Relaxed crystal structures

BaLa2ZnTe5 (I4/mcm), relaxed in HSE06:
{"group": "I4/mcm", "cell": {"a": 8.826, "c": 15.402}, "sites": [["Ba", "4a", 0, 0, 0.25], ["La", "8h", 0.1551, 0.6551, 0], ["Zn", "4b", 0, 0.5, 0.25], ["Te", "4c", 0, 0, 0], ["Te", "16l", 0.1531, 0.6531, 0.6359]]}

Y2ZnTe4 (Pnma), relaxed in HSE06:
{"group": "Pnma", "cell": {"a": 15.182, "b": 8.776, "c": 7.129}, "sites": [["Y", "4a", 0, 0, 0], ["Y", "4c", 0.2419, 0.25, 0.4966], ["Zn", "4c", 0.4115, 0.25, 0.1011], ["Te", "4c", 0.4108, 0.25, 0.7317], ["Te", "4c", 0.5748, 0.25, 0.2454], ["Te", "8d", 0.3324, 0.0066, 0.2545]]}

Sr3ZnTe4 (P-421c), relaxed in HSE06:
{"group": "P-42_1c", "cell": {"a": 7.999, "c": 8.311}, "sites": [["Sr", "4d", 0, 0.5, 0.4268], ["Sr", "2a", 0, 0, 0], ["Zn", "2b", 0, 0, 0.5], ["Te", "8e", 0.2769, 0.3275, 0.1797]]}

Ca4Zn2As2Te3 (P-3m1), relaxed in HSE06:
{"group": "P-3m1", "cell": {"a": 4.341, "c": 18.23}, "sites": [["Ca", "2c", 0, 0, 0.1881], ["Ca", "2d", "1/3", "2/3", 0.396], ["Zn", "2d", "1/3", "2/3", 0.9498], ["As", "2d", "1/3", "2/3", 0.0908], ["Te", "2d", "1/3", "2/3", 0.7079], ["Te", "1b", 0, 0, 0.5]]}

LiCa2ZnAsTe2 (R3m), relaxed in HSE06:
{"group": "R3m", "cell": {"a": 4.35, "c": 33.081}, "sites": [["Ca", "3a", 0, 0, 0.8337], ["Ca", "3a", 0, 0, 0.6148], ["Li", "3a", 0, 0, 0.0788], ["Zn", "3a", 0, 0, 0.3559], ["As", "3a", 0, 0, 0.0017], ["Te", "3a", 0, 0, 0.4424], ["Te", "3a", 0, 0, 0.2233]]}

Be4Zn2As2Te3 (I-4m2), relaxed in r2SCAN:
{"group": "I-4m2", "cell": {"a": 3.986, "c": 28.19}, "sites": [["Zn", "2a", 0, 0, 0], ["Zn", "2b", 0, 0, 0.5], ["Be", "4e", 0, 0, 0.0997], ["Be", "4e", 0, 0, 0.3003], ["As", "4f", 0, 0.5, 0.0556], ["Te", "4f", 0, 0.5, 0.8506], ["Te", "2c", 0, 0.5, 0.25]]}

Be9Zn3As4Te6 (C222), relaxed in r2SCAN:
{"group": "C222", "cell": {"a": 5.599, "b": 28.103, "c": 5.598}, "sites": [["Zn", "2a", 0, 0, 0], ["Zn", "2b", 0, 0.5, 0], ["Zn", "2c", 0.5, 0, 0.5], ["Be", "2d", 0, 0, 0.5], ["Be", "4g", 0, 0.0984, 0], ["Be", "4h", 0, 0.4015, 0.5], ["Be", "4g", 0, 0.3003, 0], ["Be", "4h", 0, 0.1988, 0.5], ["As", "8l", 0.2334, 0.0534, 0.2667], ["Te", "8l", 0.2519, 0.1486, 0.7522], ["Te", "4k", 0.25, 0.25, 0.2512]]}

LiZnBe3AsTe3 (P3m1), relaxed in r2SCAN:
{"group": "P3m1", "cell": {"a": 4.048, "c": 13.636}, "sites": [["As", "1a", 0, 0, 0], ["Zn", "1b", "1/3", "2/3", -0.0024], ["Be", "1a", 0, 0, 0.1687], ["Te", "1c", "2/3", "1/3", 0.2308], ["Be", "1c", "2/3", "1/3", 0.4106], ["Te", "1a", 0, 0, 0.4753], ["Li", "1b", "1/3", "2/3", 0.6199], ["Te", "1c", "2/3", "1/3", 0.7643], ["Be", "1a", 0, 0, 0.8321]]}

KZnBe3AsTe3 (P3m1), relaxed in r2SCAN:
{"group": "P3m1", "cell": {"a": 4.091, "c": 14.787}, "sites": [["As", "1a", 0, 0, 0], ["Zn", "1b", "1/3", "2/3", 0.9991], ["Be", "1a", 0, 0, 0.1555], ["Te", "1c", "2/3", "1/3", 0.2121], ["Be", "1c", "2/3", "1/3", 0.3783], ["Te", "1a", 0, 0, 0.4354], ["K", "1b", "1/3", "2/3", 0.6101], ["Te", "1c", "2/3", "1/3", 0.7851], ["Be", "1a", 0, 0, 0.8449]]}

Be9Zn3As4Te6 (C222), relaxed in HSE06:
{"group": "C222", "cell": {"a": 5.603, "b": 28.029, "c": 5.581}, "sites": [["Zn", "2a", 0, 0, 0], ["Zn", "2b", 0, 0.5, 0], ["Zn", "2c", 0.5, 0, 0.5], ["Be", "2d", 0, 0, 0.5], ["Be", "4g", 0, 0.099, 0], ["Be", "4h", 0, 0.401, 0.5], ["Be", "4g", 0, 0.3001, 0], ["Be", "4h", 0, 0.199, 0.5], ["As", "8l", 0.2318, 0.054, 0.2684], ["Te", "8l", 0.252, 0.1489, 0.7523], ["Te", "4k", 0.25, 0.25, 0.2512]]}
